Relaxed structures from a DFT study of these cases:
- an O vacancy with added Cl near the interface of amorphous Al2O3 on bixbyite In2O3(001)
- an O vacancy near the interface of amorphous Al2O3 on bixbyite In2O3(001)

They can include metastable forms and reference structures, such as a clean host or a free molecule. Learned potentials proposed many of the starting structures, and made any amorphous part.

A periodic cell (Al44ClIn48O137, net moment 1 μB), relaxed in r2SCAN:
230
Lattice="10.1571 0 0 0 10.1571 0 0 0 26.5713" pbc="T T T"
O 6.511 4.061 0.092
O 1.961 4.522 0.254
O 3.886 9.474 0.33
In 2.678 7.775 0.948
In 7.879 2.706 1.107
In 0.091 4.968 1.08
In 7.61 7.762 1.143
In 0.215 9.838 1.06
In 5.292 0.576 1.242
In 2.71 2.798 1.23
In 5.353 5.442 1.255
O 9.316 1.251 2.069
O 1.208 6.449 2.122
O 6.313 9.104 2.119
O 4.211 4.035 2.212
O 4.012 6.797 2.32
O 1.727 9.176 2.391
O 3.666 1.343 2.528
O 8.743 4.142 2.464
O 6.801 6.344 2.511
O 9.082 8.669 2.454
O 6.51 1.751 2.604
O 1.372 3.647 2.664
In 7.83 0.129 3.312
In 2.666 5.252 3.305
In 0.486 7.767 3.639
In 9.983 2.677 3.667
In 5.524 7.764 3.659
In 4.924 2.68 3.753
In 2.671 0.158 3.976
In 7.797 5.226 4.048
O 4.008 8.729 4.739
O 8.751 1.27 4.85
O 1.357 1.706 4.811
O 6.451 3.681 4.81
O 9.113 6.809 4.778
O 6.796 9.194 4.837
O 3.663 4.142 4.892
O 1.737 6.359 4.863
O 9.216 4.029 5.239
O 6.323 6.439 5.22
O 1.259 9.112 5.19
O 4.106 1.337 5.261
In 0.165 0.496 6.202
In 2.692 2.705 6.208
In 7.785 2.694 6.208
In 5.228 4.9 6.225
In 0.169 5.581 6.196
In 2.683 7.779 6.195
In 7.763 7.777 6.188
In 5.235 9.966 6.189
O 9.195 9.117 7.148
O 6.343 1.36 7.168
O 1.272 4.046 7.192
O 4.109 6.439 7.184
O 6.804 4.115 7.54
O 8.746 6.355 7.527
O 3.654 9.206 7.53
O 1.726 1.28 7.568
O 9.121 1.728 7.625
O 1.357 6.814 7.623
O 6.424 8.748 7.609
O 4.028 3.658 7.664
In 7.765 0.164 8.369
In 2.69 5.243 8.409
In 0.505 2.701 8.74
In 5.575 2.688 8.749
In 4.875 7.79 8.723
In 9.977 7.786 8.713
In 2.688 0.164 9.085
In 7.794 5.224 9.054
O 6.427 6.798 9.8
O 6.802 1.258 9.938
O 4.027 1.73 9.943
O 9.128 3.655 9.868
O 1.345 8.753 9.87
O 8.743 9.216 9.899
O 1.727 4.136 9.975
O 3.639 6.377 9.959
O 1.26 1.37 10.347
O 6.38 4.032 10.287
O 9.228 6.431 10.291
O 4.104 9.143 10.307
In 5.246 5.569 11.21
In 7.766 7.774 11.187
In 5.214 0.512 11.294
In 2.68 2.695 11.318
In 7.789 2.689 11.257
In 0.159 4.894 11.276
In 2.694 7.822 11.287
In 0.127 9.99 11.26
O 4.147 4.031 12.18
O 6.307 9.092 12.193
O 9.193 1.36 12.382
O 1.243 6.446 12.372
O 6.874 6.292 12.526
O 8.755 4.116 12.623
O 9.087 8.747 12.601
O 1.696 9.209 12.632
O 6.424 1.773 12.651
O 1.37 3.663 12.748
O 4.062 6.865 12.683
O 3.602 1.309 12.897
In 7.703 0.098 13.394
In 2.733 5.283 13.387
In 4.926 2.758 13.826
In 5.713 7.612 13.753
In 0.377 7.772 13.806
In 9.951 2.786 13.874
In 7.903 5.293 14.15
In 2.325 0.279 14.221
O 3.804 4.255 14.828
O 8.893 7.003 14.894
O 6.923 8.943 14.854
O 6.689 3.525 15.089
O 8.59 1.09 15.213
O 0.952 1.597 15.155
O 6.144 6.098 15.219
O 5.691 1.221 15.251
O 2.091 6.281 15.31
O 0.921 9.158 15.29
O 9.303 4.167 15.353
Cl 3.902 8.581 15.415
Al 7.182 1.96 15.797
Al 7.952 8.085 15.958
Al 10.013 0.236 16.109
Al 4.683 0.316 16.298
O 3.206 1.192 16.281
Al 6.024 4.711 16.251
Al 3.051 4.891 16.306
O 1.56 3.911 16.476
Al 1.802 2.143 16.778
Al 10.149 4.761 16.751
Al 1.69 7.133 16.828
O 9.078 9.065 16.96
O 4.625 4.062 17.135
O 0.075 6.476 17.253
O 7.447 4.868 17.401
O 6.996 7.602 17.356
O 0.548 1.095 17.571
O 7.267 2.048 17.567
O 2.873 6.054 17.705
O 5.539 9.934 17.674
O 1.453 8.479 17.99
O 9.73 3.921 18.347
Al 7.969 3.459 18.431
Al 7.559 6.324 18.402
Al 9.834 8.153 18.371
O 2.417 2.783 18.498
Al 4.143 3.209 18.596
Al 5.835 8.293 18.619
Al 6.518 0.821 18.777
O 4.117 8.004 18.99
Al 0.732 0.723 19.305
O 4.987 1.815 19.395
Al 1.069 3.603 19.394
O 6.177 6.586 19.406
Al 2.566 8.716 19.357
Al 3.378 6.228 19.457
O 8.864 6.968 19.452
O 6.828 9.394 19.624
O 9.746 9.53 19.635
O 6.902 3.903 19.731
O 4.273 4.564 19.692
O 2.436 0.27 19.755
O 7.712 1.45 20.054
O 0.29 2.201 20.206
O 1.864 4.877 20.295
O 2.077 7.321 20.296
Al 5.938 5.312 20.616
Al 8.239 9.827 20.692
Al 3.927 1.014 20.789
Al 6.487 2.575 20.944
O 4.283 6.287 21.222
Al 8.559 6.787 21.266
O 3.097 2.478 21.523
Al 3.688 4.235 21.454
Al 9.271 2.276 21.605
O 5.539 1.224 21.741
O 7.305 5.677 21.734
Al 1.649 6.173 21.661
O 5.445 3.95 21.809
O 7.899 8.371 21.816
O 3.727 9.508 21.768
O 9.166 0.542 22.034
O 10.04 6.118 22.01
O 7.762 2.96 22.116
Al 3.988 7.737 22.216
O 0.153 3.403 22.529
O 2.509 4.684 22.723
Al 1.83 2.861 22.836
O 1.486 0.979 22.934
O 2.391 7.368 22.861
Al 6.934 4.24 23.106
Al 2.927 0.006 23.205
Al 0.009 0.077 23.414
Al 9.941 4.965 23.422
Al 6.947 8.295 23.364
Al 5.735 1.188 23.491
O 5.219 7.76 23.496
O 0.103 8.57 23.947
O 6.91 10.028 23.982
O 4.109 0.926 24.117
O 6.163 2.74 24.16
O 8.42 4.668 24.182
O 6.118 5.411 24.159
O 7.95 7.364 24.441
O 1.679 3.143 24.608
O 0.854 5.876 24.558
Al 1.75 7.715 24.55
O 2.487 9.364 24.656
O 9.502 1.066 24.782
Al 4.831 6.366 24.899
Al 2.339 4.877 25.143
O 4.12 4.593 25.311
Al 7.475 5.784 25.289
Al 7.935 0.363 25.38
O 3.135 6.815 25.431
Al 9.445 7.769 25.397
Al 0.481 2.259 25.582
Al 5.279 3.279 25.582
Al 3.234 0.484 25.753
O 6.019 6.747 26.285
O 0.881 8.072 26.31
O 8.614 9.154 26.299
O 4.232 2.017 26.424
O 1.604 1.175 26.524
O 6.942 1.197 26.5
O 9.595 3.241 26.544
O 8.794 6.344 26.544

A periodic cell (Al44ClIn48O137, charge +1), relaxed in r2SCAN:
230
Lattice="10.1571 0 0 0 10.1571 0 0 0 26.5713" pbc="T T T"
O 6.506 4.051 0.11
O 1.966 4.531 0.265
O 3.883 9.476 0.341
In 2.679 7.774 0.944
In 7.88 2.704 1.109
In 0.088 4.971 1.072
In 7.604 7.762 1.139
In 0.215 9.837 1.058
In 5.293 0.578 1.242
In 2.708 2.797 1.226
In 5.346 5.439 1.249
O 9.317 1.248 2.081
O 1.203 6.445 2.131
O 6.311 9.103 2.127
O 4.207 4.037 2.222
O 4.008 6.797 2.328
O 1.723 9.174 2.402
O 3.665 1.344 2.537
O 8.745 4.14 2.472
O 6.794 6.343 2.516
O 9.077 8.666 2.461
O 6.509 1.748 2.616
O 1.376 3.64 2.674
In 7.829 0.127 3.309
In 2.661 5.25 3.3
In 0.484 7.767 3.637
In 9.981 2.676 3.664
In 5.522 7.761 3.655
In 4.92 2.68 3.751
In 2.668 0.157 3.975
In 7.795 5.226 4.044
O 4.01 8.727 4.746
O 1.353 1.705 4.82
O 6.447 3.68 4.816
O 9.112 6.808 4.785
O 6.796 9.193 4.844
O 8.748 1.269 4.856
O 3.66 4.142 4.899
O 1.737 6.357 4.867
O 9.212 4.029 5.246
O 6.322 6.439 5.227
O 1.259 9.111 5.198
O 4.103 1.336 5.269
In 0.161 0.497 6.2
In 2.689 2.705 6.206
In 7.783 2.692 6.205
In 5.226 4.897 6.223
In 0.167 5.581 6.193
In 2.682 7.777 6.193
In 7.76 7.776 6.186
In 5.234 9.963 6.186
O 9.192 9.117 7.149
O 6.342 1.357 7.168
O 1.27 4.046 7.193
O 4.106 6.436 7.186
O 6.803 4.113 7.543
O 8.743 6.356 7.531
O 3.651 9.203 7.534
O 1.724 1.28 7.573
O 9.119 1.727 7.628
O 1.353 6.813 7.625
O 6.42 8.747 7.612
O 4.027 3.657 7.668
In 7.762 0.163 8.367
In 2.687 5.242 8.406
In 0.504 2.701 8.74
In 5.575 2.688 8.747
In 4.871 7.79 8.723
In 9.972 7.785 8.711
In 2.686 0.163 9.086
In 7.79 5.224 9.056
O 6.423 6.799 9.799
O 6.799 1.259 9.933
O 4.025 1.729 9.94
O 9.126 3.654 9.865
O 1.343 8.751 9.865
O 8.741 9.213 9.896
O 1.724 4.135 9.969
O 3.634 6.379 9.955
O 1.259 1.367 10.346
O 6.376 4.035 10.284
O 9.225 6.427 10.29
O 4.101 9.145 10.307
In 5.242 5.571 11.212
In 7.764 7.774 11.19
In 5.211 0.514 11.295
In 2.679 2.697 11.317
In 7.784 2.69 11.256
In 0.155 4.89 11.277
In 2.693 7.822 11.288
In 0.126 9.986 11.261
O 4.142 4.032 12.172
O 6.306 9.094 12.187
O 9.186 1.359 12.369
O 1.242 6.447 12.363
O 6.87 6.292 12.52
O 6.416 1.774 12.641
O 8.748 4.115 12.616
O 9.09 8.745 12.592
O 1.7 9.211 12.622
O 1.359 3.664 12.734
O 4.061 6.862 12.675
O 3.597 1.311 12.883
In 7.701 0.097 13.395
In 2.726 5.284 13.39
In 4.921 2.755 13.831
In 5.711 7.609 13.757
In 0.38 7.77 13.809
In 9.943 2.784 13.872
In 2.325 0.283 14.222
In 7.895 5.289 14.15
O 3.783 4.238 14.818
O 6.929 8.937 14.846
O 8.891 7.001 14.876
O 0.95 1.605 15.141
O 6.68 3.524 15.08
O 8.587 1.097 15.196
O 5.692 1.215 15.236
O 6.136 6.088 15.21
O 9.296 4.164 15.343
O 2.091 6.287 15.303
O 0.908 9.176 15.264
Cl 3.899 8.588 15.384
Al 7.177 1.96 15.793
Al 7.957 8.081 15.955
Al 10.009 0.241 16.104
Al 4.683 0.314 16.292
O 3.203 1.189 16.254
Al 6.032 4.709 16.26
Al 3.05 4.878 16.306
O 1.551 3.909 16.462
Al 1.803 2.144 16.773
Al 10.136 4.747 16.751
Al 1.683 7.106 16.84
O 9.079 9.066 16.95
O 4.625 4.057 17.126
O 0.062 6.465 17.241
O 7.002 7.591 17.349
O 7.455 4.86 17.4
O 0.55 1.093 17.562
O 7.262 2.046 17.559
O 2.868 6.035 17.705
O 5.54 9.928 17.662
O 1.449 8.468 17.98
O 9.731 3.91 18.346
Al 7.97 3.445 18.44
Al 7.567 6.317 18.403
Al 9.829 8.16 18.371
O 2.419 2.786 18.486
Al 4.146 3.208 18.597
Al 5.838 8.286 18.615
Al 6.512 0.818 18.773
O 4.117 7.995 18.975
Al 0.735 0.725 19.302
Al 2.567 8.711 19.348
O 4.982 1.809 19.387
Al 1.073 3.602 19.396
O 6.183 6.583 19.403
Al 3.381 6.224 19.459
O 8.87 6.969 19.451
O 6.828 9.393 19.618
O 9.745 9.535 19.628
O 2.438 0.265 19.747
O 6.9 3.905 19.731
O 4.276 4.562 19.692
O 7.71 1.455 20.042
O 0.295 2.201 20.207
O 1.868 4.875 20.299
O 2.08 7.32 20.293
Al 5.94 5.315 20.619
Al 8.238 9.831 20.689
Al 3.929 1.012 20.788
Al 6.493 2.576 20.946
O 4.288 6.289 21.22
Al 8.563 6.789 21.267
O 3.1 2.476 21.524
Al 3.692 4.232 21.457
Al 9.281 2.28 21.613
O 5.543 1.226 21.739
O 7.308 5.68 21.738
Al 1.652 6.175 21.66
O 5.449 3.951 21.812
O 7.901 8.374 21.815
O 3.73 9.509 21.77
O 9.168 0.544 22.032
O 10.044 6.121 22.013
O 7.769 2.962 22.116
Al 3.992 7.738 22.216
O 0.161 3.405 22.537
O 2.517 4.683 22.731
Al 1.838 2.862 22.844
O 1.487 0.98 22.942
O 2.395 7.367 22.862
Al 6.939 4.241 23.107
Al 2.93 0.008 23.207
Al 0.009 0.078 23.414
Al 9.947 4.968 23.424
Al 6.949 8.297 23.362
Al 5.736 1.189 23.49
O 5.222 7.757 23.5
O 0.109 8.572 23.954
O 6.91 10.028 23.986
O 4.11 0.929 24.122
O 6.168 2.738 24.165
O 8.426 4.671 24.185
O 6.121 5.408 24.168
O 7.953 7.37 24.445
Al 1.754 7.715 24.548
O 1.685 3.144 24.619
O 0.857 5.88 24.567
O 2.492 9.363 24.66
O 9.501 1.064 24.787
Al 4.835 6.372 24.9
Al 2.342 4.878 25.149
O 4.125 4.599 25.33
Al 7.483 5.791 25.284
Al 7.934 0.362 25.381
O 3.138 6.82 25.44
Al 9.45 7.772 25.399
Al 0.481 2.257 25.582
Al 5.282 3.279 25.584
Al 3.236 0.481 25.754
O 6.025 6.75 26.292
O 0.882 8.078 26.322
O 8.616 9.154 26.307
O 4.232 2.016 26.432
O 1.603 1.174 26.534
O 6.946 1.189 26.512
O 8.796 6.344 26.55
O 9.6 3.237 26.554

A periodic cell (Al44ClIn48O137, charge +1), relaxed in r2SCAN:
230
Lattice="10.1571 0 0 0 10.1571 0 0 0 26.5713" pbc="T T T"
O 6.477 4.051 0.141
O 1.985 4.526 0.296
O 3.894 9.497 0.329
In 2.691 7.803 0.95
In 7.889 2.725 1.12
In 0.098 4.979 1.11
In 0.237 9.879 1.067
In 5.301 0.592 1.249
In 7.636 7.788 1.156
In 2.714 2.787 1.26
In 5.379 5.459 1.287
O 9.325 1.275 2.078
O 1.218 6.468 2.12
O 6.321 9.116 2.12
O 4.212 4.048 2.226
O 4.023 6.811 2.32
O 1.735 9.194 2.395
O 3.671 1.343 2.54
O 8.743 4.158 2.475
O 6.823 6.368 2.525
O 9.097 8.696 2.465
O 6.513 1.758 2.623
O 1.368 3.656 2.679
In 7.83 0.14 3.319
In 2.672 5.26 3.308
In 0.487 7.773 3.643
In 9.982 2.683 3.683
In 5.53 7.776 3.663
In 4.922 2.682 3.765
In 2.673 0.156 3.99
In 7.792 5.229 4.063
O 4.002 8.721 4.739
O 1.351 1.699 4.811
O 6.447 3.682 4.819
O 9.111 6.809 4.776
O 6.794 9.193 4.838
O 8.75 1.271 4.855
O 3.655 4.136 4.895
O 1.73 6.357 4.859
O 9.204 4.025 5.247
O 6.311 6.436 5.222
O 1.255 9.108 5.193
O 4.099 1.331 5.265
In 0.158 0.488 6.207
In 2.68 2.696 6.21
In 7.776 2.686 6.217
In 5.217 4.892 6.228
In 0.158 5.574 6.199
In 2.67 7.769 6.201
In 7.753 7.768 6.188
In 5.223 9.953 6.195
O 6.337 1.347 7.146
O 9.184 9.104 7.142
O 1.254 4.026 7.186
O 4.089 6.422 7.173
O 6.786 4.102 7.548
O 8.717 6.335 7.513
O 3.641 9.193 7.518
O 1.717 1.267 7.56
O 9.113 1.714 7.622
O 1.335 6.79 7.617
O 6.409 8.729 7.604
O 4.018 3.643 7.654
In 7.761 0.14 8.363
In 2.667 5.215 8.405
In 5.555 2.67 8.741
In 4.863 7.758 8.719
In 9.94 7.757 8.716
In 0.492 2.674 8.751
In 2.656 0.137 9.082
In 7.751 5.22 9.064
O 6.4 6.78 9.813
O 1.318 8.732 9.808
O 6.788 1.25 9.88
O 4.003 1.716 9.935
O 9.101 3.642 9.86
O 3.636 6.323 9.933
O 8.713 9.182 9.907
O 1.712 4.088 9.96
O 1.228 1.327 10.339
O 6.326 4.012 10.303
O 9.17 6.397 10.263
O 4.077 9.102 10.264
In 5.22 0.449 11.216
In 7.783 2.672 11.239
In 5.21 5.549 11.243
In 7.75 7.737 11.228
In 2.642 7.767 11.244
In 2.635 2.659 11.323
In 0.124 4.876 11.274
In 0.106 9.916 11.285
O 1.22 6.421 12.19
O 6.286 9.071 12.178
O 9.164 1.325 12.328
O 4.096 4.008 12.322
O 6.414 1.708 12.534
O 6.807 6.278 12.548
O 1.697 9.166 12.547
O 4.029 6.838 12.635
O 9.073 8.66 12.642
O 1.332 3.633 12.738
O 8.716 4.13 12.659
O 3.557 1.244 12.822
In 7.686 0.087 13.422
In 2.676 5.283 13.404
In 4.913 2.589 13.717
In 9.896 2.748 13.842
In 5.615 7.642 13.752
In 0.366 7.635 13.89
In 2.244 0.228 14.152
In 7.695 5.252 14.208
O 6.923 8.892 14.813
O 6.303 3.687 14.872
O 1.713 6.394 14.88
O 8.848 6.808 15.037
O 5.88 1.286 15.137
O 0.941 1.613 15.074
O 0.733 9.272 15.101
O 8.554 1.103 15.151
O 3.561 4.655 15.264
O 5.996 6.208 15.272
O 8.771 3.69 15.444
Cl 3.844 8.713 15.391
Al 7.317 2.316 15.7
Al 5.2 4.765 15.873
Al 7.935 8.049 15.917
Al 9.971 0.293 16.024
Al 4.739 0.504 16.137
O 3.282 1.415 16.07
O 1.195 3.882 16.252
Al 2.141 5.423 16.281
Al 1.793 2.23 16.63
Al 9.69 4.536 16.782
O 9.033 9.098 16.912
O 0.437 5.971 17.291
O 5.11 3.931 17.368
O 7.948 5.025 17.441
O 6.958 7.708 17.354
O 0.679 1.001 17.503
O 7.254 2.136 17.495
O 5.526 10.149 17.565
O 2.97 5.982 17.849
O 9.619 3.489 18.289
O 2.365 2.887 18.367
Al 7.845 3.525 18.418
Al 7.475 6.384 18.353
O 1.184 8.213 18.436
Al 5.838 8.597 18.394
Al 9.607 8.496 18.459
Al 4.104 3.302 18.574
Al 6.501 1.004 18.697
Al 1.412 6.388 18.673
O 4.201 8.189 18.855
O 5.964 6.371 19.199
Al 0.791 0.782 19.271
Al 0.924 3.552 19.252
Al 4.082 6.376 19.341
O 4.958 1.881 19.441
O 8.769 7.143 19.413
Al 2.614 8.71 19.354
O 6.801 9.529 19.544
O 2.47 0.255 19.738
O 9.632 9.775 19.672
O 6.868 3.975 19.78
O 4.031 4.554 19.84
O 1.113 5.129 19.945
O 7.697 1.559 20.04
O 2.423 7.122 20.206
O 0.427 2.195 20.296
Al 6.076 5.381 20.733
Al 8.139 9.99 20.718
Al 4.012 0.986 20.778
Al 6.526 2.623 20.966
O 4.665 6.504 21.215
Al 8.622 6.93 21.268
Al 3.837 4.05 21.515
Al 9.303 2.339 21.596
O 3.177 2.381 21.623
Al 1.683 6.143 21.564
O 7.449 5.764 21.737
O 5.62 1.239 21.766
O 7.852 8.479 21.8
O 3.764 9.534 21.77
O 5.535 4.002 21.89
O 10.099 6.292 22.036
O 9.119 0.625 22.072
O 7.799 3.011 22.139
Al 4.084 7.776 22.252
O 2.46 4.681 22.356
O 0.145 3.489 22.528
Al 1.795 2.876 22.788
O 2.461 7.338 22.794
O 1.466 1.02 22.954
Al 2.947 0.088 23.181
Al 7.004 4.219 23.206
Al 10.146 0.128 23.417
Al 9.968 5.062 23.397
Al 6.965 8.356 23.389
Al 5.77 1.217 23.519
O 5.247 7.823 23.596
O 0.143 8.619 23.937
O 6.937 10.071 24.021
O 4.132 0.981 24.121
O 6.209 2.765 24.204
O 8.482 4.726 24.218
O 6.18 5.458 24.168
O 8.002 7.433 24.44
O 0.943 5.907 24.521
Al 1.801 7.731 24.493
O 1.714 3.233 24.558
O 2.552 9.371 24.604
O 9.516 1.119 24.798
Al 4.875 6.406 24.909
O 4.132 4.611 25.222
Al 2.362 4.934 25.226
Al 7.528 5.873 25.285
Al 7.962 0.413 25.408
O 3.163 6.83 25.45
Al 9.492 7.846 25.408
Al 0.515 2.325 25.558
Al 5.272 3.295 25.604
Al 3.253 0.497 25.738
O 6.063 6.76 26.304
O 0.924 8.124 26.298
O 8.65 9.204 26.32
O 4.234 2.037 26.437
O 1.626 1.215 26.493
O 6.952 1.22 26.526
O 8.838 6.397 26.547
O 9.62 3.273 26.553

A periodic cell (Al44ClIn48O137, charge +1), relaxed in HSE06:
230
Lattice="10.1571 0 0 0 10.1571 0 0 0 26.5713" pbc="T T T"
O 6.443 4.018 0.187
O 1.969 4.501 0.292
O 3.884 9.504 0.346
In 2.688 7.809 0.962
In 7.884 2.717 1.131
In 0.099 4.963 1.122
In 0.233 9.881 1.086
In 7.646 7.785 1.172
In 5.301 0.586 1.256
In 2.721 2.787 1.271
In 5.383 5.457 1.301
O 9.322 1.272 2.094
O 1.213 6.456 2.13
O 6.326 9.109 2.125
O 4.204 4.056 2.243
O 4.021 6.809 2.32
O 1.728 9.191 2.405
O 8.745 4.15 2.483
O 6.823 6.367 2.533
O 9.098 8.697 2.481
O 3.673 1.343 2.55
O 6.507 1.742 2.633
O 1.371 3.649 2.688
In 7.828 0.139 3.33
In 2.669 5.254 3.317
In 0.489 7.766 3.649
In 9.987 2.678 3.691
In 5.534 7.775 3.668
In 4.921 2.68 3.77
In 2.677 0.152 3.997
In 7.795 5.224 4.069
O 4.009 8.719 4.742
O 1.356 1.692 4.819
O 6.449 3.68 4.822
O 9.116 6.8 4.782
O 6.796 9.185 4.842
O 8.757 1.27 4.859
O 3.66 4.129 4.904
O 1.733 6.355 4.862
O 9.205 4.023 5.249
O 6.318 6.431 5.223
O 1.263 9.103 5.194
O 4.103 1.327 5.268
In 0.164 0.483 6.208
In 2.686 2.69 6.215
In 7.78 2.682 6.219
In 5.221 4.888 6.229
In 0.163 5.569 6.203
In 2.676 7.764 6.202
In 7.757 7.764 6.19
In 5.228 9.951 6.198
O 6.346 1.342 7.146
O 9.187 9.102 7.14
O 1.263 4.023 7.188
O 4.092 6.417 7.174
O 6.79 4.098 7.548
O 8.725 6.335 7.514
O 3.648 9.185 7.517
O 1.721 1.264 7.563
O 9.121 1.709 7.619
O 1.339 6.783 7.613
O 6.412 8.729 7.602
O 4.025 3.641 7.655
In 7.769 0.136 8.358
In 2.673 5.211 8.405
In 0.498 2.671 8.749
In 5.562 2.669 8.739
In 4.868 7.752 8.715
In 9.947 7.754 8.713
In 2.661 0.132 9.081
In 7.757 5.217 9.061
O 6.404 6.772 9.808
O 1.325 8.73 9.803
O 6.798 1.252 9.868
O 4.014 1.708 9.938
O 9.109 3.641 9.861
O 3.642 6.323 9.928
O 8.723 9.176 9.898
O 1.715 4.081 9.955
O 1.238 1.324 10.332
O 6.333 4.01 10.299
O 9.174 6.391 10.255
O 4.082 9.099 10.255
In 5.239 0.438 11.194
In 7.791 2.669 11.232
In 5.214 5.547 11.236
In 7.758 7.731 11.218
In 2.647 7.768 11.243
In 2.639 2.656 11.32
In 0.132 4.876 11.269
In 0.115 9.914 11.276
O 1.227 6.42 12.183
O 6.301 9.068 12.163
O 9.167 1.323 12.322
O 4.098 4.009 12.319
O 6.423 1.69 12.516
O 6.809 6.276 12.537
O 1.703 9.174 12.535
O 4.035 6.835 12.627
O 9.083 8.657 12.624
O 1.33 3.636 12.726
O 8.72 4.126 12.655
O 3.551 1.26 12.825
In 7.702 0.075 13.409
In 2.677 5.285 13.401
In 4.936 2.58 13.687
In 5.625 7.634 13.737
In 9.896 2.752 13.834
In 0.365 7.636 13.885
In 2.242 0.234 14.143
In 7.694 5.249 14.2
O 6.929 8.885 14.792
O 6.298 3.686 14.858
O 1.695 6.382 14.866
O 8.84 6.81 15.015
O 8.546 1.101 15.143
O 5.869 1.298 15.138
O 0.933 1.614 15.063
O 0.729 9.28 15.077
O 3.554 4.682 15.261
O 6 6.201 15.256
O 8.768 3.692 15.438
Cl 3.854 8.733 15.361
Al 7.312 2.316 15.698
Al 5.193 4.764 15.861
Al 7.929 8.043 15.908
Al 9.968 0.291 16.013
Al 4.73 0.519 16.138
O 3.265 1.407 16.069
O 1.193 3.879 16.253
Al 2.132 5.426 16.277
Al 1.784 2.227 16.627
Al 9.69 4.531 16.782
O 9.038 9.086 16.898
O 0.442 5.964 17.285
O 5.096 3.925 17.354
O 7.95 5.033 17.448
O 6.952 7.715 17.35
O 0.673 0.997 17.495
O 7.248 2.14 17.496
O 5.514 0.003 17.566
O 2.967 5.987 17.848
O 9.611 3.489 18.287
O 2.358 2.884 18.367
Al 7.837 3.53 18.415
Al 7.469 6.393 18.354
O 1.175 8.208 18.443
Al 5.832 8.607 18.39
Al 9.602 8.501 18.454
Al 4.098 3.307 18.57
Al 6.49 1.012 18.702
Al 1.411 6.386 18.67
O 4.198 8.192 18.857
Al 0.918 3.555 19.246
O 5.96 6.374 19.199
Al 0.788 0.788 19.265
Al 4.077 6.381 19.343
O 4.947 1.885 19.446
O 8.761 7.152 19.41
Al 2.608 8.708 19.354
O 6.798 9.537 19.536
O 2.461 0.25 19.742
O 9.626 9.784 19.66
O 6.863 3.974 19.78
O 4.032 4.556 19.837
O 1.112 5.13 19.937
O 7.686 1.56 20.048
O 2.421 7.123 20.205
O 0.418 2.199 20.289
Al 6.069 5.382 20.729
Al 8.139 9.995 20.712
Al 4.004 0.993 20.786
Al 6.52 2.628 20.971
O 4.656 6.503 21.212
Al 8.616 6.935 21.265
Al 3.832 4.053 21.509
Al 9.297 2.339 21.595
O 3.17 2.387 21.628
Al 1.682 6.145 21.562
O 7.442 5.771 21.73
O 5.609 1.251 21.773
O 7.849 8.486 21.798
O 3.76 9.54 21.779
O 5.53 4.008 21.89
O 10.096 6.294 22.03
O 9.124 0.626 22.07
O 7.794 3.014 22.144
O 2.454 4.681 22.348
Al 4.08 7.776 22.253
O 0.14 3.49 22.523
Al 1.788 2.879 22.788
O 2.459 7.34 22.794
O 1.468 1.024 22.964
Al 2.948 0.093 23.191
Al 7.003 4.225 23.21
Al 10.146 0.135 23.424
Al 9.975 5.067 23.392
Al 6.96 8.37 23.387
Al 5.764 1.228 23.525
O 5.25 7.82 23.591
O 0.149 8.629 23.95
O 6.933 10.082 24.025
O 4.131 0.983 24.133
O 6.202 2.773 24.214
O 8.484 4.751 24.211
O 6.184 5.461 24.178
O 8.003 7.464 24.445
O 0.95 5.909 24.517
Al 1.805 7.732 24.498
O 1.7 3.239 24.556
O 2.557 9.372 24.611
O 9.514 1.122 24.803
Al 4.875 6.399 24.919
O 4.128 4.612 25.227
Al 2.358 4.932 25.231
Al 7.536 5.908 25.271
Al 7.962 0.413 25.414
Al 9.498 7.863 25.42
O 3.164 6.828 25.46
Al 0.513 2.33 25.569
Al 5.264 3.293 25.617
Al 3.248 0.499 25.75
O 6.066 6.746 26.312
O 0.93 8.13 26.311
O 8.657 9.214 26.337
O 4.227 2.033 26.448
O 1.619 1.219 26.505
O 6.954 1.21 26.539
O 8.836 6.412 26.547
O 9.609 3.268 26.564
